Relaxed crystal structures

Ca8H (Fm-3m), no spin, relaxed in r2SCAN:
{"group": "Fm-3m", "cell": {"a": 10.998}, "sites": [["H", "4a", 0, 0, 0], ["Ca", "24e", 0.2457, 0, 0], ["Ca", "8c", 0.25, 0.25, 0.25]]}

Sc2Pd3Ag3 (Pmmm), relaxed in r2SCAN:
{"group": "Pmmm", "cell": {"a": 3.951, "b": 4.264, "c": 7.98}, "sites": [["Sc", "1a", 0, 0, 0], ["Sc", "1c", 0, 0, 0.5], ["Pd", "1f", 0.5, 0.5, 0], ["Ag", "1h", 0.5, 0.5, 0.5], ["Pd", "2s", 0.5, 0, 0.2506], ["Ag", "2r", 0, 0.5, 0.2487]]}
